Relaxed structures from a DFT study of gaseous Ru(CO)3(NCMe); name: (acetonitrile)tricarbonylruthenium

They can include metastable forms and fragments. An ion may have rearranged or come apart. Learned potentials proposed many of the starting structures.

The neutral form of Ru(CO)3(NCMe) (5 C, 3 H, 1 N, 3 O and 1 Ru atoms, singlet), relaxed in ωB97X-D3(BJ):
13
pbc="F F F"
Ru 0.691 1.058 0.892
C -0.947 1.297 1.843
O -1.859 1.287 2.542
C 1.515 2.299 2.01
O 2.026 3.093 2.665
C 2.259 -0.03 0.948
O 3.114 -0.77 1.154
C -1.348 -1.654 -2.352
C -0.713 -0.816 -1.338
N -0.216 -0.162 -0.541
H -2.398 -1.356 -2.476
H -0.82 -1.54 -3.309
H -1.303 -2.706 -2.037

The cation of Ru(CO)3(NCMe) (5 C, 3 H, 1 N, 3 O and 1 Ru atoms, charge +1, doublet), relaxed in ωB97X-D3(BJ):
13
pbc="F F F"
Ru 0.673 0.942 1.042
C -1.127 1.555 1.647
O -2.144 1.9 1.99
C 1.504 2.109 2.319
O 1.993 2.798 3.073
C 2.468 0.321 0.428
O 3.48 -0.032 0.079
C -1.355 -1.898 -2.093
C -0.725 -1.017 -1.117
N -0.231 -0.324 -0.351
H -1.502 -1.35 -3.036
H -0.707 -2.769 -2.272
H -2.328 -2.235 -1.708

The anion of Ru(CO)3(NCMe) (5 C, 3 H, 1 N, 3 O and 1 Ru atoms, charge -1, doublet), relaxed in ωB97X-D3(BJ):
13
pbc="F F F"
Ru -0.804 -1.237 0.124
C 0.25 -2.271 -1.036
O 0.741 -2.952 -1.853
C -1.621 -2.698 0.938
O -2.17 -3.642 1.361
C -2.407 -0.475 -0.488
O -3.409 -0.143 -0.995
C 1.843 2.641 0.334
C 1.028 1.428 0.315
N 0.381 0.473 0.284
H 2.003 2.982 1.369
H 2.823 2.45 -0.128
H 1.342 3.446 -0.225

The neutral form of Ru(CO)2(NCMe) (4 C, 3 H, 1 N, 2 O and 1 Ru atoms, singlet), relaxed in ωB97X-D3(BJ):
11
pbc="F F F"
Ru -1.006 0.444 1.509
C -0.547 -1.212 1.99
O -0.24 -2.286 2.284
C -1.912 0.529 3.11
O -2.476 0.577 4.11
C 1.274 0.299 -2.596
C 0.554 0.386 -1.333
N -0.007 0.439 -0.337
H 1.474 -0.749 -2.824
H 0.67 0.733 -3.394
H 2.218 0.84 -2.519

The cation of Ru(CO)2(NCMe) (4 C, 3 H, 1 N, 2 O and 1 Ru atoms, charge +1, doublet), relaxed in ωB97X-D3(BJ):
11
pbc="F F F"
Ru -1.011 0.416 1.478
C -0.478 -1.268 2.016
O -0.144 -2.301 2.334
C -1.977 0.56 3.128
O -2.541 0.632 4.102
C 1.267 0.317 -2.609
C 0.558 0.349 -1.341
N 0 0.372 -0.341
H 1.284 -0.709 -2.983
H 0.754 0.961 -3.325
H 2.288 0.671 -2.459

The anion of Ru(CO)2(NCMe) (4 C, 3 H, 1 N, 2 O and 1 Ru atoms, charge -1, doublet), relaxed in ωB97X-D3(BJ):
11
pbc="F F F"
Ru -0.641 -0.283 1.326
C -0.731 -1.338 2.768
O -0.772 -2.039 3.7
C -1.929 0.642 2.177
O -2.766 1.258 2.71
C 1.266 0.477 -2.528
C 1.189 -0.422 -1.321
N 0.509 -0.383 -0.328
H 1.036 -0.094 -3.431
H 0.559 1.314 -2.436
H 2.28 0.868 -2.637
